Relaxed structures: Zn0.4375Cd0.5625Se/Zn0.4375Cd0.3125Mg0.25Se on InP(001)

Each layer is strained to the substrate's lattice, and an alloy is one quasirandom cell.

Bulk Zn0.4375Cd0.3125Mg0.25Se, strained in its (001) plane (5 Cd, 4 Mg, 16 Se and 7 Zn atoms), relaxed in r2SCAN+rVV10:
32
Lattice="8.3226 0 0 0 8.3226 0 0 0 11.6658" pbc="T T T"
Cd 4.186 0.025 0.75
Cd 4.195 4.133 0.747
Cd 8.297 4.135 0.75
Zn 8.296 0.042 0.755
Se 1.97 0.117 2.193
Se 6.355 0.073 2.258
Se 2.086 4.053 2.319
Se 6.243 4.109 2.394
Zn 2.053 2.045 3.722
Zn 6.272 2.049 3.725
Cd 2.047 6.286 3.73
Mg 6.26 6.295 3.705
Se 4.163 1.993 5.047
Se 0.001 2.075 5.13
Se 4.224 6.301 5.211
Se 8.248 6.241 5.28
Zn 4.19 0.034 6.54
Zn 8.297 0.038 6.544
Mg 4.192 4.104 6.535
Zn 8.298 4.118 6.549
Se 2.08 8.282 7.826
Se 6.247 0.065 7.934
Se 2.017 4.209 7.897
Se 6.318 4.085 8.008
Zn 6.279 2.047 9.385
Cd 2.039 2.056 9.4
Mg 2.028 6.271 9.412
Mg 6.29 6.259 9.41
Se 4.275 2.08 10.782
Se 4.159 6.239 10.828
Se 8.206 1.972 10.909
Se 8.32 6.363 10.979

A superlattice of the two layers (23 Cd, 5 Mg, 48 Se and 20 Zn atoms), relaxed in r2SCAN:
96
Lattice="8.3226 0 0 0 8.3226 0 0 0 35.2987" pbc="T T T"
Zn 0.024 0.049 0.724
Cd 4.134 0.06 0.727
Zn 0.022 4.089 0.733
Cd 4.13 4.073 0.726
Se 6.35 0.028 2.122
Se 1.969 0.109 2.21
Se 1.96 4.029 2.24
Se 6.353 4.127 2.15
Zn 2.008 2.051 3.696
Cd 2.025 6.245 3.687
Cd 6.305 6.255 3.696
Cd 6.29 2.063 3.773
Se 4.017 2.074 5.1
Se 4.162 6.236 5.217
Se 0.13 1.962 5.264
Se 0.006 6.358 5.374
Cd 0.035 4.125 6.748
Zn 0.037 0.034 6.782
Cd 4.104 0.035 6.775
Cd 4.093 4.114 6.768
Se 6.35 0.123 8.18
Se 1.953 0 8.318
Se 6.241 4.045 8.282
Se 2.049 4.163 8.419
Zn 2.019 2.057 9.694
Zn 6.313 2.058 9.686
Zn 2.009 6.268 9.697
Cd 6.31 6.273 9.684
Se 4.164 2.059 10.908
Se 4.043 6.252 11.027
Se 0.003 2.078 11.133
Se 0.117 6.244 11.251
Zn 0.034 0.034 12.538
Zn 0.032 4.127 12.545
Cd 4.1 4.114 12.548
Cd 4.104 0.038 12.566
Se 6.348 4.183 13.934
Se 6.351 8.311 13.917
Se 1.95 0.108 14.064
Se 1.945 4.046 14.084
Zn 1.996 2.062 15.528
Cd 6.301 2.076 15.498
Cd 2.011 6.249 15.546
Cd 6.324 6.26 15.551
Se 4.05 2.082 16.863
Se 0.09 1.994 17.067
Se 4.168 6.24 17.05
Se 0.006 6.361 17.253
Zn 0.025 0.085 18.605
Cd 4.155 0.073 18.563
Cd 0.013 4.113 18.624
Cd 4.149 4.088 18.56
Se 6.352 0.105 20.042
Se 1.986 0.123 20.067
Se 2.102 4.057 20.199
Se 6.222 4.087 20.18
Zn 6.269 2.053 21.546
Mg 6.268 6.294 21.465
Zn 2.056 2.05 21.578
Cd 2.061 6.293 21.586
Se 4.173 2.007 22.874
Se 8.314 2.083 22.952
Se 4.262 6.3 23.01
Se 8.227 6.241 23.074
Zn 4.197 0.032 24.325
Zn 8.293 0.033 24.337
Mg 4.199 4.118 24.343
Zn 8.293 4.129 24.362
Se 2.086 8.277 25.605
Se 6.243 0.068 25.721
Se 2.024 4.22 25.69
Se 6.311 4.098 25.811
Zn 6.271 2.049 27.162
Cd 2.054 2.055 27.176
Mg 2.055 6.282 27.195
Mg 6.271 6.277 27.189
Se 4.282 2.077 28.573
Se 4.167 6.245 28.617
Se 8.205 1.961 28.657
Se 8.321 6.381 28.706
Cd 8.287 4.148 30.109
Cd 4.21 0.023 30.212
Zn 8.289 0.036 30.168
Cd 4.217 4.137 30.197
Se 1.957 0.117 31.597
Se 6.384 0.033 31.715
Se 2.056 4.047 31.685
Se 6.29 4.125 31.81
Zn 2.008 2.058 33.1
Zn 6.318 2.056 33.117
Cd 2.012 6.267 33.092
Mg 6.332 6.261 33.197
Se 4.154 2.056 34.323
Se 4.193 6.236 34.535
Se 0.013 2.069 34.575
Se 0.001 6.232 34.786
